Relaxed surfaces of NdSb3Te6 (R-3m)

Miller indices refer to the conventional cell with roughly a = 8.5 Å, c = 30.1 Å. A slab's termination, or an adsorbate's site, needn't be the most stable one. Unless it was free, the lattice is the bulk crystal's, which may come from another functional.

A (0001) slab (2 Nd, 6 Sb and 12 Te atoms), relaxed in r2SCAN+rVV10:
20
Lattice="8.6834 0 0 -4.3417 7.52 0 0 0 22.9594" pbc="T T F"
Te 2.246 1.297 7.773
Te 6.437 1.297 7.773
Te 4.342 4.927 7.773
Te 0 5.013 7.788
Sb 4.342 0.045 9.423
Sb 2.209 3.738 9.423
Sb 6.474 3.738 9.423
Nd 0 0 9.561
Te 0 2.507 11.48
Te 4.342 2.507 11.48
Te -2.171 6.267 11.48
Te 2.171 6.267 11.48
Nd 0 5.013 13.398
Sb 2.209 1.276 13.536
Sb 6.474 1.276 13.536
Sb 4.342 4.969 13.536
Te 0 0 15.172
Te 4.342 0.087 15.186
Te 2.246 3.717 15.186
Te 6.437 3.717 15.186
